Relaxed structures from a DFT study of these cases:
- a 2-atom Ir cluster on TiN(111), with a full layer of NH in the places of the next N
- a single Ir adatom on TiN(111), with a full layer of NH in the places of the next N
- a 3-atom Ir cluster on TiN(111), with a full layer of NH in the places of the next N
- a 4-atom Ir cluster on TiN(111), with a full layer of NH in the places of the next N
- a 5-atom Ir cluster on TiN(111), with a full layer of NH in the places of the next N
- a 6-atom Ir cluster on TiN(111), with a full layer of NH in the places of the next N

They can include metastable forms and reference structures, such as a clean host or a free molecule. Learned potentials proposed many of the starting structures, and made any amorphous part.

A slab (H12Ir4N48O12Ti48, net moment 0.2 μB), relaxed in RPBE with the first 48 atoms held:
124
Lattice="10.3475 0 0 -5.1737 8.9612 0 0 0 28.9" pbc="T T F"
O 1.725 0 2
O 6.898 0 2
O -0.862 1.494 2
O 4.311 1.494 2
O 1.725 2.987 2
O 6.898 2.987 2
O -0.862 4.481 2
O 4.311 4.481 2
O -3.449 5.974 2
O 1.725 5.974 2
O -0.862 7.468 2
O 4.311 7.468 2
Ti 3.449 0 2.95
Ti 8.623 0 2.95
Ti 0.862 1.494 2.95
Ti 6.036 1.494 2.95
Ti -1.725 2.987 2.95
Ti 3.449 2.987 2.95
Ti 0.862 4.481 2.95
Ti 6.036 4.481 2.95
Ti -1.725 5.974 2.95
Ti 3.449 5.974 2.95
Ti -4.312 7.468 2.95
Ti 0.862 7.468 2.95
N 0 0 4.17
N 5.174 0 4.17
N 2.587 1.494 4.17
N 7.761 1.494 4.17
N 0 2.987 4.17
N 5.174 2.987 4.17
N -2.587 4.481 4.17
N 2.587 4.481 4.17
N 0 5.974 4.17
N 5.174 5.974 4.17
N -2.587 7.468 4.17
N 2.587 7.468 4.17
Ti 1.725 0 5.389
Ti 6.898 0 5.389
Ti -0.862 1.494 5.389
Ti 4.311 1.494 5.389
Ti 1.725 2.987 5.389
Ti 6.898 2.987 5.389
Ti -0.862 4.481 5.389
Ti 4.311 4.481 5.389
Ti -3.449 5.974 5.389
Ti 1.725 5.974 5.389
Ti -0.862 7.468 5.389
Ti 4.311 7.468 5.389
N 0.859 1.496 6.632
N 6.032 1.492 6.632
N -1.727 2.991 6.634
N 3.445 2.991 6.644
N 6.031 4.485 6.639
N -1.723 5.974 6.636
N 6.031 7.463 6.639
N -1.727 8.957 6.634
N 3.445 8.958 6.644
N 0.867 4.486 6.651
N 3.451 5.974 6.651
N 0.867 7.463 6.651
Ti 0.006 0 7.861
Ti 5.165 0.012 7.873
Ti 2.57 1.48 7.865
Ti 7.744 1.508 7.865
Ti -0.009 2.976 7.873
Ti 5.18 2.988 7.861
Ti -2.592 4.488 7.874
Ti 2.586 4.5 7.917
Ti -0.015 5.974 7.88
Ti 5.178 5.974 7.905
Ti 2.586 7.449 7.917
Ti -2.592 7.46 7.874
N 4.307 1.499 9.104
N 9.481 1.488 9.104
N 1.707 2.993 9.108
N 6.892 2.989 9.109
N -0.849 4.481 9.115
N -3.434 5.974 9.133
N -0.849 7.468 9.115
N -3.456 8.96 9.109
N 1.707 8.955 9.108
N 4.306 4.517 9.155
N 1.758 5.974 9.194
N 4.306 7.432 9.155
Ti 8.652 0.048 10.282
Ti 3.478 2.94 10.282
Ti -1.726 3.001 10.346
Ti 6.046 4.423 10.328
Ti -1.739 5.974 10.344
Ti -4.301 7.526 10.328
Ti -1.726 8.948 10.346
Ti 0.87 1.509 10.38
Ti 6.044 1.479 10.38
Ti 0.852 4.474 10.412
Ti 0.852 7.475 10.411
Ti 3.541 5.974 10.641
N -0.008 0.025 11.446
N 2.591 1.487 11.445
N 7.765 1.501 11.445
N 5.166 2.962 11.446
N 5.16 0.009 11.471
N -0.014 2.978 11.471
N 2.54 4.348 11.532
N -2.578 4.474 11.465
N -2.578 7.474 11.465
N 2.54 7.601 11.532
N -0.058 5.974 11.617
N 5.335 5.974 11.758
H 6.318 5.978 12.066
H 2.81 3.786 12.358
H -0.702 5.974 12.411
H 2.81 8.162 12.358
H 2.627 1.458 12.465
H 7.8 1.53 12.465
H -0.015 2.998 12.492
H 5.131 3.046 12.465
H 7.763 4.375 12.482
H -2.583 7.574 12.482
H 5.131 8.902 12.465
H -0.014 8.95 12.492
Ir 1.852 5.974 12.623
Ir 4.199 5.974 13.416
Ir 2.455 4.772 14.814
Ir 2.455 7.175 14.814

A slab (H12Ir4N48O12Ti48, net moment 0.1 μB), relaxed in PBEsol with the first 48 atoms held:
124
Lattice="10.3475 0 0 -5.1737 8.9612 0 0 0 28.9" pbc="T T F"
O 1.725 0 2
O 6.898 0 2
O -0.862 1.494 2
O 4.311 1.494 2
O 1.725 2.987 2
O 6.898 2.987 2
O -0.862 4.481 2
O 4.311 4.481 2
O -3.449 5.974 2
O 1.725 5.974 2
O -0.862 7.468 2
O 4.311 7.468 2
Ti 3.449 0 2.95
Ti 8.623 0 2.95
Ti 0.862 1.494 2.95
Ti 6.036 1.494 2.95
Ti -1.725 2.987 2.95
Ti 3.449 2.987 2.95
Ti 0.862 4.481 2.95
Ti 6.036 4.481 2.95
Ti -1.725 5.974 2.95
Ti 3.449 5.974 2.95
Ti -4.312 7.468 2.95
Ti 0.862 7.468 2.95
N 0 0 4.17
N 5.174 0 4.17
N 2.587 1.494 4.17
N 7.761 1.494 4.17
N 0 2.987 4.17
N 5.174 2.987 4.17
N -2.587 4.481 4.17
N 2.587 4.481 4.17
N 0 5.974 4.17
N 5.174 5.974 4.17
N -2.587 7.468 4.17
N 2.587 7.468 4.17
Ti 1.725 0 5.389
Ti 6.898 0 5.389
Ti -0.862 1.494 5.389
Ti 4.311 1.494 5.389
Ti 1.725 2.987 5.389
Ti 6.898 2.987 5.389
Ti -0.862 4.481 5.389
Ti 4.311 4.481 5.389
Ti -3.449 5.974 5.389
Ti 1.725 5.974 5.389
Ti -0.862 7.468 5.389
Ti 4.311 7.468 5.389
N 0.86 1.496 6.587
N 6.033 1.491 6.587
N -1.726 2.991 6.588
N 3.446 2.989 6.598
N 0.866 4.484 6.603
N 6.032 4.484 6.592
N -1.724 5.974 6.591
N 3.452 5.974 6.604
N 0.866 7.464 6.603
N 6.032 7.465 6.592
N -1.726 8.958 6.588
N 3.446 8.959 6.598
Ti 0.006 0.001 7.785
Ti 5.165 0.011 7.796
Ti 2.571 1.479 7.791
Ti 7.745 1.508 7.791
Ti -0.009 2.976 7.796
Ti 5.18 2.986 7.786
Ti 2.587 4.497 7.83
Ti 7.757 4.484 7.796
Ti -0.013 5.974 7.799
Ti 5.181 5.974 7.821
Ti -2.591 7.464 7.796
Ti 2.587 7.451 7.83
N 1.72 0.002 9.005
N 4.307 1.498 9.002
N 9.481 1.489 9.002
N 1.706 2.991 9.001
N 6.894 2.986 9.005
N -0.853 4.478 9.007
N 4.308 4.515 9.041
N -3.432 5.974 9.024
N 4.308 7.434 9.041
N -0.853 7.47 9.007
N 1.706 8.958 9
N 1.757 5.974 9.07
Ti 8.649 0.046 10.152
Ti 0.867 1.506 10.246
Ti 6.041 1.482 10.246
Ti 3.475 2.941 10.152
Ti -1.726 2.998 10.215
Ti 6.05 4.418 10.185
Ti -1.736 5.974 10.205
Ti -4.298 7.53 10.184
Ti -1.726 8.95 10.215
Ti 0.848 4.471 10.261
Ti 0.849 7.477 10.26
Ti 3.544 5.974 10.461
N -0.011 0.02 11.288
N 5.163 0.005 11.31
N 2.59 1.492 11.289
N 7.764 1.496 11.289
N -0.011 2.983 11.31
N 5.163 2.967 11.288
N -2.58 4.48 11.305
N -2.58 7.469 11.305
N 2.538 4.352 11.351
N -0.055 5.974 11.444
N 2.538 7.596 11.351
N 5.355 5.974 11.547
H 6.351 5.978 11.855
H 2.821 3.805 12.201
H -0.716 5.975 12.233
H 2.821 8.143 12.201
H 2.629 1.471 12.313
H 7.802 1.516 12.313
H 0.011 3.021 12.335
H 5.109 3.09 12.308
H 7.75 4.374 12.325
H -2.596 7.576 12.325
H 0.011 8.928 12.335
H 5.109 8.858 12.308
Ir 1.839 5.974 12.372
Ir 4.187 5.974 13.118
Ir 2.483 4.786 14.501
Ir 2.484 7.162 14.501

A slab (H12Ir5N48O12Ti48, net moment 5.2 μB), relaxed in r2SCAN+rVV10 with the first 48 atoms held:
125
Lattice="10.3475 0 0 -5.1737 8.9612 0 0 0 28.9" pbc="T T F"
O 1.725 0 2
O 6.898 0 2
O -0.862 1.494 2
O 4.311 1.494 2
O 1.725 2.987 2
O 6.898 2.987 2
O -0.862 4.481 2
O 4.311 4.481 2
O -3.449 5.974 2
O 1.725 5.974 2
O -0.862 7.468 2
O 4.311 7.468 2
Ti 3.449 0 2.95
Ti 8.623 0 2.95
Ti 0.862 1.494 2.95
Ti 6.036 1.494 2.95
Ti -1.725 2.987 2.95
Ti 3.449 2.987 2.95
Ti 0.862 4.481 2.95
Ti 6.036 4.481 2.95
Ti -1.725 5.974 2.95
Ti 3.449 5.974 2.95
Ti -4.312 7.468 2.95
Ti 0.862 7.468 2.95
N 0 0 4.17
N 5.174 0 4.17
N 2.587 1.494 4.17
N 7.761 1.494 4.17
N 0 2.987 4.17
N 5.174 2.987 4.17
N -2.587 4.481 4.17
N 2.587 4.481 4.17
N 0 5.974 4.17
N 5.174 5.974 4.17
N -2.587 7.468 4.17
N 2.587 7.468 4.17
Ti 1.725 0 5.389
Ti 6.898 0 5.389
Ti -0.862 1.494 5.389
Ti 4.311 1.494 5.389
Ti 1.725 2.987 5.389
Ti 6.898 2.987 5.389
Ti -0.862 4.481 5.389
Ti 4.311 4.481 5.389
Ti -3.449 5.974 5.389
Ti 1.725 5.974 5.389
Ti -0.862 7.468 5.389
Ti 4.311 7.468 5.389
N 3.45 0.003 6.609
N 8.621 0 6.605
N 0.866 1.497 6.606
N 6.034 1.495 6.612
N -1.724 2.988 6.609
N 3.453 2.992 6.613
N 0.865 4.484 6.611
N 6.038 4.48 6.614
N -1.724 5.972 6.612
N 3.45 5.975 6.611
N -4.31 7.467 6.606
N 0.859 7.468 6.611
Ti 0.001 0.004 7.804
Ti 5.171 0.003 7.834
Ti 2.593 1.503 7.823
Ti 7.759 1.496 7.821
Ti 0.003 2.996 7.823
Ti 5.178 2.988 7.84
Ti -2.58 4.472 7.837
Ti 2.59 4.485 7.835
Ti 0 5.974 7.834
Ti 5.178 5.975 7.821
Ti -2.584 7.468 7.82
Ti 2.579 7.471 7.819
N 6.898 0.003 9.045
N -0.865 1.498 9.027
N 1.726 2.991 9.049
N -3.45 5.976 9.045
N 4.315 7.466 9.026
N -3.448 8.957 9.029
N 4.313 1.494 9.059
N 6.898 2.992 9.061
N -0.862 4.483 9.058
N 4.31 4.481 9.056
N 1.727 5.974 9.054
N -0.858 7.471 9.05
Ti 3.46 0.004 10.306
Ti 0.864 1.49 10.265
Ti 6.052 1.501 10.31
Ti -1.73 2.998 10.309
Ti 3.439 2.971 10.319
Ti 0.854 4.473 10.312
Ti 6.021 4.509 10.324
Ti -1.725 5.998 10.301
Ti 3.452 5.98 10.312
Ti -4.307 7.485 10.309
Ti 0.89 7.47 10.309
Ti 3.459 8.959 10.268
N -0.001 0.008 11.29
N 2.578 1.484 11.339
N 7.776 1.488 11.349
N -0.004 2.972 11.35
N 5.17 5.985 11.335
N -2.586 7.474 11.33
N 2.602 7.474 11.334
N 5.174 2.989 11.358
N -2.589 4.493 11.354
N 2.583 4.478 11.358
N 0.001 5.978 11.355
N 0.01 8.96 11.357
H 10.255 0.118 12.352
H 2.416 1.363 12.374
H 7.896 1.36 12.36
H 0.016 2.816 12.361
H 5.165 2.996 12.374
H -2.603 4.526 12.371
H 2.607 4.513 12.374
H -0.012 5.995 12.372
H 5.181 6.215 12.393
H -2.655 7.494 12.394
H 2.699 7.565 12.394
H -0.004 8.939 12.375
Ir 9.935 0.492 14.345
Ir 5.25 7.056 14.332
Ir 1.847 0.919 14.59
Ir -2.858 7.574 14.555
Ir 3.01 7.84 14.566

A slab (H12Ir5N48O12Ti48, net moment 5.1 μB), relaxed in r2SCAN+rVV10 with the first 48 atoms held:
125
Lattice="10.3475 0 0 -5.1737 8.9612 0 0 0 28.9" pbc="T T F"
O 1.725 0 2
O 6.898 0 2
O -0.862 1.494 2
O 4.311 1.494 2
O 1.725 2.987 2
O 6.898 2.987 2
O -0.862 4.481 2
O 4.311 4.481 2
O -3.449 5.974 2
O 1.725 5.974 2
O -0.862 7.468 2
O 4.311 7.468 2
Ti 3.449 0 2.95
Ti 8.623 0 2.95
Ti 0.862 1.494 2.95
Ti 6.036 1.494 2.95
Ti -1.725 2.987 2.95
Ti 3.449 2.987 2.95
Ti 0.862 4.481 2.95
Ti 6.036 4.481 2.95
Ti -1.725 5.974 2.95
Ti 3.449 5.974 2.95
Ti -4.312 7.468 2.95
Ti 0.862 7.468 2.95
N 0 0 4.17
N 5.174 0 4.17
N 2.587 1.494 4.17
N 7.761 1.494 4.17
N 0 2.987 4.17
N 5.174 2.987 4.17
N -2.587 4.481 4.17
N 2.587 4.481 4.17
N 0 5.974 4.17
N 5.174 5.974 4.17
N -2.587 7.468 4.17
N 2.587 7.468 4.17
Ti 1.725 0 5.389
Ti 6.898 0 5.389
Ti -0.862 1.494 5.389
Ti 4.311 1.494 5.389
Ti 1.725 2.987 5.389
Ti 6.898 2.987 5.389
Ti -0.862 4.481 5.389
Ti 4.311 4.481 5.389
Ti -3.449 5.974 5.389
Ti 1.725 5.974 5.389
Ti -0.862 7.468 5.389
Ti 4.311 7.468 5.389
N 3.449 0.002 6.605
N 0.865 1.496 6.602
N 6.033 1.493 6.606
N -1.724 2.986 6.604
N 3.452 2.991 6.608
N 0.864 4.483 6.606
N 6.038 4.479 6.609
N -1.726 5.971 6.607
N 3.449 5.974 6.606
N -4.311 7.466 6.602
N 0.858 7.467 6.606
N 3.446 8.96 6.601
Ti -0.001 0.001 7.79
Ti 5.169 0 7.82
Ti 2.592 1.502 7.81
Ti 7.758 1.492 7.807
Ti 0.002 2.993 7.81
Ti 5.178 2.984 7.825
Ti 2.587 4.482 7.821
Ti 7.767 4.468 7.821
Ti -0.003 5.971 7.82
Ti 5.176 5.972 7.806
Ti -2.587 7.465 7.804
Ti 2.575 7.467 7.804
N 6.898 0.002 9.039
N 9.481 1.497 9.022
N 1.725 2.988 9.044
N 4.309 4.48 9.049
N -3.451 5.976 9.038
N 1.727 5.972 9.048
N -0.858 7.469 9.044
N 4.315 7.465 9.02
N -3.449 8.954 9.023
N 4.312 1.493 9.053
N 6.896 2.991 9.054
N -0.864 4.482 9.052
Ti 3.459 -0.001 10.296
Ti 0.86 1.487 10.258
Ti 6.049 1.498 10.301
Ti 3.436 2.967 10.311
Ti 8.615 2.994 10.3
Ti 0.852 4.47 10.302
Ti 6.018 4.506 10.315
Ti -1.726 5.995 10.291
Ti 3.45 5.976 10.306
Ti -4.309 7.484 10.31
Ti 0.89 7.465 10.304
Ti 3.456 8.955 10.261
N -0.003 0.007 11.282
N 2.577 1.483 11.33
N 7.775 1.487 11.341
N -0.005 2.971 11.341
N 5.173 2.987 11.349
N -2.59 4.491 11.345
N 2.582 4.477 11.35
N -0.001 5.976 11.347
N 5.17 5.982 11.324
N -2.587 7.472 11.323
N 2.601 7.472 11.326
N 0.007 8.958 11.349
H 10.251 0.123 12.351
H 2.422 1.361 12.366
H 7.893 1.366 12.353
H 0.015 2.824 12.354
H 5.167 3.001 12.366
H -2.605 4.533 12.362
H 2.611 4.517 12.367
H -0.013 5.996 12.364
H 5.191 6.211 12.39
H -2.646 7.495 12.39
H 2.708 7.56 12.393
H -0.007 8.941 12.367
Ir 9.944 0.465 14.324
Ir 5.273 7.027 14.299
Ir -2.84 7.553 14.545
Ir 3.029 7.801 14.531
Ir 1.854 0.894 14.573

A slab (H12Ir5N48O12Ti48, net moment 5.1 μB), relaxed in r2SCAN+rVV10 with the first 48 atoms held:
125
Lattice="10.3475 0 0 -5.1737 8.9612 0 0 0 28.9" pbc="T T F"
O 1.725 0 2
O 6.898 0 2
O -0.862 1.494 2
O 4.311 1.494 2
O 1.725 2.987 2
O 6.898 2.987 2
O -0.862 4.481 2
O 4.311 4.481 2
O -3.449 5.974 2
O 1.725 5.974 2
O -0.862 7.468 2
O 4.311 7.468 2
Ti 3.449 0 2.95
Ti 8.623 0 2.95
Ti 0.862 1.494 2.95
Ti 6.036 1.494 2.95
Ti -1.725 2.987 2.95
Ti 3.449 2.987 2.95
Ti 0.862 4.481 2.95
Ti 6.036 4.481 2.95
Ti -1.725 5.974 2.95
Ti 3.449 5.974 2.95
Ti -4.312 7.468 2.95
Ti 0.862 7.468 2.95
N 0 0 4.17
N 5.174 0 4.17
N 2.587 1.494 4.17
N 7.761 1.494 4.17
N 0 2.987 4.17
N 5.174 2.987 4.17
N -2.587 4.481 4.17
N 2.587 4.481 4.17
N 0 5.974 4.17
N 5.174 5.974 4.17
N -2.587 7.468 4.17
N 2.587 7.468 4.17
Ti 1.725 0 5.389
Ti 6.898 0 5.389
Ti -0.862 1.494 5.389
Ti 4.311 1.494 5.389
Ti 1.725 2.987 5.389
Ti 6.898 2.987 5.389
Ti -0.862 4.481 5.389
Ti 4.311 4.481 5.389
Ti -3.449 5.974 5.389
Ti 1.725 5.974 5.389
Ti -0.862 7.468 5.389
Ti 4.311 7.468 5.389
N 3.45 0 6.606
N 0.865 1.495 6.601
N 6.033 1.493 6.606
N -1.724 2.986 6.604
N 3.452 2.991 6.606
N 0.864 4.482 6.606
N 6.039 4.48 6.607
N -1.724 5.971 6.609
N 3.448 5.975 6.605
N -4.31 7.467 6.602
N 0.858 7.467 6.608
N 3.445 8.96 6.602
Ti 0 0.001 7.791
Ti 5.173 0.001 7.821
Ti 2.594 1.504 7.805
Ti 7.754 1.495 7.812
Ti 0.002 2.988 7.807
Ti 5.177 2.989 7.82
Ti -2.578 4.468 7.821
Ti 2.589 4.484 7.821
Ti 0.001 5.969 7.825
Ti 5.176 5.974 7.804
Ti -2.586 7.464 7.806
Ti 2.576 7.467 7.812
N 6.898 0 9.045
N -0.863 1.499 9.023
N 4.312 1.491 9.048
N 1.724 2.988 9.039
N 4.308 4.477 9.044
N -3.449 5.976 9.036
N -0.86 7.47 9.048
N 4.318 7.464 9.024
N -3.448 8.956 9.019
N 6.898 2.989 9.052
N -0.865 4.485 9.054
N 1.725 5.974 9.053
Ti 8.632 0.001 10.26
Ti 0.865 1.487 10.261
Ti 6.05 1.496 10.301
Ti -1.726 2.999 10.302
Ti 3.437 2.961 10.306
Ti 0.854 4.474 10.299
Ti 6.019 4.491 10.289
Ti -1.738 6.004 10.315
Ti 3.447 5.965 10.295
Ti 0.888 7.47 10.312
Ti 6.021 7.475 10.313
Ti -1.728 8.96 10.306
N -0.004 0.006 11.282
N 2.576 1.484 11.325
N 7.776 1.491 11.342
N -0.001 2.972 11.341
N 5.172 2.989 11.347
N 2.587 4.474 11.349
N 7.753 4.489 11.345
N 0 5.975 11.349
N 5.171 5.975 11.322
N -2.592 7.475 11.323
N 2.601 7.471 11.331
N 5.179 0.002 11.35
H -0.05 0.143 12.354
H 2.451 1.429 12.395
H 7.887 1.402 12.355
H 0.047 2.815 12.353
H 5.164 3.011 12.364
H 2.609 4.479 12.367
H 7.72 4.527 12.362
H -0.012 5.987 12.366
H 5.187 6.034 12.39
H 2.785 7.539 12.363
H -2.8 7.568 12.398
H -0.048 8.958 12.367
Ir -0.163 0.564 14.326
Ir -3.509 7.888 14.29
Ir 2.11 1.263 14.525
Ir 5.259 6.22 14.541
Ir 3.511 7.79 14.592

A slab (H12Ir5N48O12Ti48, net moment 4.9 μB), relaxed in r2SCAN+rVV10 with the first 48 atoms held:
125
Lattice="10.3475 0 0 -5.1737 8.9612 0 0 0 28.9" pbc="T T F"
O 1.725 0 2
O 6.898 0 2
O -0.862 1.494 2
O 4.311 1.494 2
O 1.725 2.987 2
O 6.898 2.987 2
O -0.862 4.481 2
O 4.311 4.481 2
O -3.449 5.974 2
O 1.725 5.974 2
O -0.862 7.468 2
O 4.311 7.468 2
Ti 3.449 0 2.95
Ti 8.623 0 2.95
Ti 0.862 1.494 2.95
Ti 6.036 1.494 2.95
Ti -1.725 2.987 2.95
Ti 3.449 2.987 2.95
Ti 0.862 4.481 2.95
Ti 6.036 4.481 2.95
Ti -1.725 5.974 2.95
Ti 3.449 5.974 2.95
Ti -4.312 7.468 2.95
Ti 0.862 7.468 2.95
N 0 0 4.17
N 5.174 0 4.17
N 2.587 1.494 4.17
N 7.761 1.494 4.17
N 0 2.987 4.17
N 5.174 2.987 4.17
N -2.587 4.481 4.17
N 2.587 4.481 4.17
N 0 5.974 4.17
N 5.174 5.974 4.17
N -2.587 7.468 4.17
N 2.587 7.468 4.17
Ti 1.725 0 5.389
Ti 6.898 0 5.389
Ti -0.862 1.494 5.389
Ti 4.311 1.494 5.389
Ti 1.725 2.987 5.389
Ti 6.898 2.987 5.389
Ti -0.862 4.481 5.389
Ti 4.311 4.481 5.389
Ti -3.449 5.974 5.389
Ti 1.725 5.974 5.389
Ti -0.862 7.468 5.389
Ti 4.311 7.468 5.389
N 3.45 0.001 6.603
N 0.861 1.496 6.604
N 6.036 1.492 6.602
N -1.722 2.987 6.604
N 3.448 2.99 6.608
N 0.863 4.482 6.614
N 6.036 4.482 6.603
N -1.722 5.974 6.608
N 3.448 5.974 6.613
N 0.862 7.467 6.613
N 6.035 7.466 6.602
N 3.448 8.959 6.606
Ti 5.163 0.018 7.823
Ti 2.579 1.489 7.81
Ti 7.755 1.5 7.809
Ti -0.008 2.973 7.829
Ti 5.184 2.99 7.808
Ti 2.583 4.486 7.842
Ti 7.761 4.471 7.81
Ti 0.007 5.974 7.842
Ti 5.194 5.973 7.823
Ti -2.59 7.478 7.808
Ti 2.583 7.462 7.835
Ti -5.165 8.959 7.809
N 1.723 0.001 9.046
N 4.307 1.504 9.044
N 9.48 1.485 9.046
N 6.9 2.986 9.046
N 4.315 4.495 9.041
N -3.438 5.975 9.043
N -0.852 7.478 9.041
N 4.316 7.453 9.039
N 1.71 8.957 9.039
N 1.709 2.995 9.05
N -0.848 4.471 9.05
N 1.723 5.972 9.091
Ti 8.645 0.038 10.215
Ti 3.475 2.944 10.213
Ti -1.775 5.975 10.213
Ti 0.879 1.502 10.29
Ti 6.052 1.483 10.287
Ti -1.726 3.006 10.29
Ti 0.857 4.471 10.347
Ti 6.017 4.474 10.281
Ti 3.46 5.978 10.322
Ti 0.86 7.479 10.322
Ti 6.019 7.477 10.287
Ti -1.721 8.941 10.281
N 10.341 0.004 11.341
N 2.595 1.496 11.342
N 7.767 1.49 11.341
N 5.169 2.986 11.341
N -2.589 4.489 11.342
N -2.586 7.463 11.341
N 5.172 0.006 11.356
N -0.002 2.984 11.371
N 2.624 4.436 11.423
N -0.057 5.984 11.423
N 5.18 5.976 11.356
N 2.615 7.517 11.395
H 2.962 3.869 12.204
H -0.718 5.993 12.204
H 2.922 8.047 12.236
H 10.298 0.01 12.358
H 2.624 1.459 12.357
H 7.794 1.456 12.358
H 0.028 3.035 12.391
H 5.188 2.955 12.358
H 7.712 4.495 12.357
H 5.076 5.957 12.379
H -2.622 7.464 12.358
H 0.034 8.868 12.379
Ir 1.723 5.971 12.514
Ir 3.416 5.688 14.454
Ir 0.632 7.296 14.455
Ir 1.142 4.966 14.695
Ir 2.865 7.947 14.685

A slab (H12Ir5N48O12Ti48, net moment 3 μB), relaxed in r2SCAN+rVV10 with the first 48 atoms held:
125
Lattice="10.3475 0 0 -5.1737 8.9612 0 0 0 28.9" pbc="T T F"
O 1.725 0 2
O 6.898 0 2
O -0.862 1.494 2
O 4.311 1.494 2
O 1.725 2.987 2
O 6.898 2.987 2
O -0.862 4.481 2
O 4.311 4.481 2
O -3.449 5.974 2
O 1.725 5.974 2
O -0.862 7.468 2
O 4.311 7.468 2
Ti 3.449 0 2.95
Ti 8.623 0 2.95
Ti 0.862 1.494 2.95
Ti 6.036 1.494 2.95
Ti -1.725 2.987 2.95
Ti 3.449 2.987 2.95
Ti 0.862 4.481 2.95
Ti 6.036 4.481 2.95
Ti -1.725 5.974 2.95
Ti 3.449 5.974 2.95
Ti -4.312 7.468 2.95
Ti 0.862 7.468 2.95
N 0 0 4.17
N 5.174 0 4.17
N 2.587 1.494 4.17
N 7.761 1.494 4.17
N 0 2.987 4.17
N 5.174 2.987 4.17
N -2.587 4.481 4.17
N 2.587 4.481 4.17
N 0 5.974 4.17
N 5.174 5.974 4.17
N -2.587 7.468 4.17
N 2.587 7.468 4.17
Ti 1.725 0 5.389
Ti 6.898 0 5.389
Ti -0.862 1.494 5.389
Ti 4.311 1.494 5.389
Ti 1.725 2.987 5.389
Ti 6.898 2.987 5.389
Ti -0.862 4.481 5.389
Ti 4.311 4.481 5.389
Ti -3.449 5.974 5.389
Ti 1.725 5.974 5.389
Ti -0.862 7.468 5.389
Ti 4.311 7.468 5.389
N 8.628 0 6.602
N 0.862 1.495 6.605
N 6.04 1.492 6.599
N -1.723 2.992 6.616
N 3.445 2.985 6.602
N 0.856 4.483 6.618
N 6.039 4.479 6.61
N -1.725 5.977 6.616
N 3.448 5.97 6.6
N -4.305 7.466 6.606
N 0.863 7.464 6.612
N -1.726 8.958 6.606
Ti 5.171 0.008 7.807
Ti 2.585 1.493 7.821
Ti 7.754 1.476 7.817
Ti 0.006 2.977 7.823
Ti 5.168 2.964 7.807
Ti -2.572 4.491 7.847
Ti 2.597 4.48 7.817
Ti 5.17 5.98 7.804
Ti -2.588 7.476 7.843
Ti 2.608 7.46 7.813
Ti -5.167 8.957 7.816
Ti -0.013 5.97 7.854
N 4.314 1.493 9.04
N 9.478 1.497 9.038
N 1.719 3.001 9.048
N 6.908 2.971 9.023
N 4.319 4.479 9.031
N 1.729 5.954 9.039
N 4.312 7.464 9.04
N 1.723 8.956 9.034
N 1.717 0.012 9.056
N -0.878 4.508 9.106
N -3.421 5.989 9.066
N -0.889 7.45 9.07
Ti 3.497 0.034 10.235
Ti 0.872 1.471 10.245
Ti 5.99 4.482 10.193
Ti 5.983 7.445 10.238
Ti 0.887 7.521 10.192
Ti 8.633 0.008 10.271
Ti 6.039 1.51 10.293
Ti 3.442 2.98 10.272
Ti 8.611 2.972 10.3
Ti 0.876 4.469 10.325
Ti 3.433 5.978 10.295
Ti -1.771 6.033 10.484
N -0.002 0.004 11.349
N 5.196 0.003 11.334
N 2.585 1.497 11.347
N 5.167 2.992 11.327
N 5.161 5.957 11.318
N 2.583 7.473 11.333
N 7.759 1.484 11.353
N 7.673 4.369 11.376
N 2.595 4.478 11.361
N 0.1 6.016 11.39
N 0.025 2.936 11.475
N -2.647 7.597 11.586
H -3.069 8.464 11.936
H 7.044 4.353 12.246
H 0.494 6.5 12.212
H 0.291 2.352 12.266
H 5.216 3.096 12.341
H 5.262 5.891 12.34
H 2.583 7.508 12.35
H 7.78 1.544 12.371
H 2.671 1.558 12.358
H 2.597 4.477 12.379
H 0.009 8.931 12.351
H 5.11 8.888 12.362
Ir -0.912 4.571 12.45
Ir -2.157 6.594 13.266
Ir 6.76 4.994 14.289
Ir -0.277 5.684 14.556
Ir -1.714 3.714 14.74
